Relaxed structures: Fm-3m SrO(100) on F-43m ZnTe(110)

6 cells of SrO(100) on 3 of ZnTe(110), with [011] along [1-1-2]; the film is strained by +2.4% and −3.5% in the plane and +0.4% along its normal. The learned potential PET-MAD placed the film on the substrate, for up to three pairs of terminations. DFT then relaxed up to 6 Å on each side of the interface, with the rest of the substrate held and the rest of the film rigid, and the same atoms of each slab alone.

The interface (42 O, 42 Sr, 27 Te and 27 Zn atoms), relaxed in r2SCAN+rVV10:
138
Lattice="4.303 6.0853 0 -8.606 6.0853 0 0 0 50.4" pbc="T T F"
Te -2.155 4.4 7.251
Te 2.148 4.4 7.251
Te -2.155 10.485 7.251
Zn -4.308 5.62 7.979
Zn -0.005 5.62 7.979
Zn -4.308 11.705 7.979
Zn -2.153 3.059 9.512
Zn 2.15 3.059 9.512
Zn -2.153 9.144 9.512
Te -0.003 1.528 9.617
Te -4.306 7.613 9.617
Te -0.003 7.614 9.617
Te -2.151 4.547 11.72
Te 2.152 4.547 11.72
Te -2.151 10.633 11.72
Zn -4.302 6.075 11.764
Zn 0.001 6.075 11.764
Zn -4.302 12.16 11.764
Te 0 1.521 13.886
Zn -2.151 3.043 13.886
Zn 2.151 3.043 13.886
Te -4.303 7.607 13.886
Te 0 7.607 13.886
Zn -2.151 9.128 13.886
Zn 0 0 16.038
Te -6.454 4.564 16.038
Te -2.151 4.564 16.038
Te 2.151 4.564 16.038
Zn -4.303 6.085 16.038
Zn 0 6.085 16.038
Te 0 1.521 18.189
Zn -2.151 3.043 18.189
Zn 2.151 3.043 18.189
Te -4.303 7.607 18.189
Te 0 7.607 18.189
Zn -2.151 9.128 18.189
Te -2.143 4.545 20.337
Te -6.473 4.597 20.305
Te 2.142 4.568 20.33
Zn -4.294 6.075 20.313
Zn -0.009 6.082 20.31
Zn -0.018 0.044 20.416
Zn -2.083 2.966 22.449
Te -4.331 7.661 22.427
Te -0.04 7.695 22.403
Zn 2.063 3.048 22.465
Zn -2.217 9.255 22.494
Te 0.008 1.416 22.701
Zn -4.337 5.676 24.044
Zn 0.03 5.704 24.001
Te -2.133 4.465 24.61
Te 2.138 4.437 24.681
Te -2.159 10.516 24.76
Zn 4.24 6.122 25.136
O -0.11 0.498 26.99
Sr -0.501 3.096 27.558
Sr -3.391 5.019 27.737
Sr 1.6 6.049 27.685
Sr -6.198 7.071 27.656
Sr -1.22 8.107 27.653
Sr -4.104 10.006 27.684
O -3.008 2.463 27.838
O -0.82 5.578 27.82
O -3.751 7.56 27.79
O 2.01 3.476 27.91
O -5.895 4.568 27.929
O -0.513 2.959 30.223
O 1.697 6.062 30.245
O -4.106 10.144 30.239
Sr -0.145 0.476 30.341
Sr -3.02 2.502 30.265
Sr 1.985 3.506 30.283
Sr -5.887 4.519 30.301
O -3.357 5.05 30.282
Sr -0.86 5.543 30.268
O -6.289 7.053 30.253
Sr -3.736 7.566 30.275
O -1.243 8.061 30.266
O -0.15 0.469 32.856
O -3.019 2.498 32.856
Sr -0.509 3.005 32.856
O 2.001 3.512 32.856
O -5.888 4.526 32.856
Sr -3.378 5.034 32.856
O -0.868 5.541 32.856
Sr 1.642 6.048 32.856
Sr -6.246 7.062 32.856
O -3.736 7.569 32.856
Sr -1.226 8.076 32.856
Sr -4.095 10.105 32.856
Sr -0.15 0.469 35.441
Sr -3.019 2.498 35.441
O -0.509 3.005 35.441
Sr 2.001 3.512 35.441
Sr -5.888 4.526 35.441
O -3.378 5.034 35.441
Sr -0.868 5.541 35.441
O 1.642 6.048 35.441
O -6.246 7.062 35.441
Sr -3.736 7.569 35.441
O -1.226 8.076 35.441
O -4.095 10.105 35.441
O -0.15 0.469 38.026
O -3.019 2.498 38.026
Sr -0.509 3.005 38.026
O 2.001 3.512 38.026
O -5.888 4.526 38.026
Sr -3.378 5.034 38.026
O -0.868 5.541 38.026
Sr 1.642 6.048 38.026
Sr -6.246 7.062 38.026
O -3.736 7.569 38.026
Sr -1.226 8.076 38.026
Sr -4.095 10.105 38.026
Sr -0.15 0.47 40.61
Sr -3.018 2.499 40.61
O -0.511 3.004 40.609
Sr 2.002 3.513 40.61
Sr -5.887 4.527 40.61
O -3.379 5.032 40.609
Sr -0.867 5.542 40.61
O 1.641 6.047 40.609
O -6.248 7.061 40.609
Sr -3.735 7.57 40.61
O -1.228 8.075 40.609
O -4.097 10.103 40.609
O -0.151 0.463 43.093
O -3.019 2.491 43.093
O 2.001 3.505 43.093
O -5.888 4.52 43.093
O -0.868 5.534 43.093
O -3.736 7.562 43.093
Sr -0.51 3.004 43.167
Sr -3.378 5.033 43.167
Sr 1.642 6.047 43.167
Sr -6.247 7.061 43.167
Sr -1.227 8.075 43.167
Sr -4.095 10.104 43.167

The strained slab of Fm-3m SrO(100) alone (42 O and 42 Sr atoms), relaxed in r2SCAN+rVV10:
84
Lattice="4.303 6.0853 0 -8.606 6.0853 0 0 0 28.8" pbc="T T F"
Sr -0.524 3.006 6.691
Sr -3.393 5.035 6.691
Sr 1.627 6.049 6.691
Sr -6.261 7.063 6.691
Sr -1.241 8.077 6.691
Sr -4.11 10.106 6.691
O -0.165 0.469 6.75
O -3.034 2.497 6.75
O 1.986 3.511 6.75
O -5.903 4.526 6.75
O -0.883 5.54 6.75
O -3.751 7.568 6.75
Sr -0.165 0.471 9.241
Sr -3.034 2.499 9.241
O -0.524 3.006 9.215
Sr 1.986 3.514 9.241
Sr -5.903 4.528 9.241
O -3.393 5.035 9.215
Sr -0.883 5.542 9.241
O 1.627 6.049 9.215
O -6.262 7.063 9.215
Sr -3.751 7.571 9.241
O -1.241 8.077 9.215
O -4.11 10.106 9.215
O -0.165 0.471 11.815
O -3.034 2.5 11.815
Sr -0.524 3.007 11.815
O 1.986 3.514 11.815
O -5.902 4.528 11.815
Sr -3.392 5.035 11.815
O -0.882 5.543 11.815
Sr 1.628 6.05 11.815
Sr -6.261 7.064 11.815
O -3.751 7.571 11.815
Sr -1.241 8.078 11.815
Sr -4.109 10.107 11.815
Sr -0.165 0.471 14.4
Sr -3.034 2.5 14.4
O -0.524 3.007 14.4
Sr 1.986 3.514 14.4
Sr -5.902 4.528 14.4
O -3.392 5.035 14.4
Sr -0.882 5.543 14.4
O 1.628 6.05 14.4
O -6.261 7.064 14.4
Sr -3.751 7.571 14.4
O -1.241 8.078 14.4
O -4.109 10.107 14.4
O -0.165 0.471 16.985
O -3.034 2.5 16.985
Sr -0.524 3.007 16.985
O 1.986 3.514 16.985
O -5.902 4.528 16.985
Sr -3.392 5.035 16.985
O -0.882 5.543 16.985
Sr 1.628 6.05 16.985
Sr -6.261 7.064 16.985
O -3.751 7.571 16.985
Sr -1.241 8.078 16.985
Sr -4.109 10.107 16.985
Sr -0.164 0.472 19.57
Sr -3.033 2.501 19.57
O -0.526 3.006 19.568
Sr 1.987 3.515 19.57
Sr -5.902 4.529 19.57
O -3.394 5.034 19.568
Sr -0.881 5.544 19.57
O 1.626 6.049 19.568
O -6.263 7.063 19.568
Sr -3.75 7.572 19.57
O -1.243 8.077 19.568
O -4.111 10.105 19.568
O -0.165 0.465 22.052
O -3.034 2.493 22.052
Sr -0.524 3.006 22.126
O 1.986 3.507 22.052
O -5.903 4.522 22.052
Sr -3.393 5.035 22.126
O -0.882 5.536 22.052
Sr 1.627 6.049 22.126
Sr -6.262 7.063 22.126
O -3.751 7.564 22.052
Sr -1.241 8.077 22.126
Sr -4.11 10.106 22.126
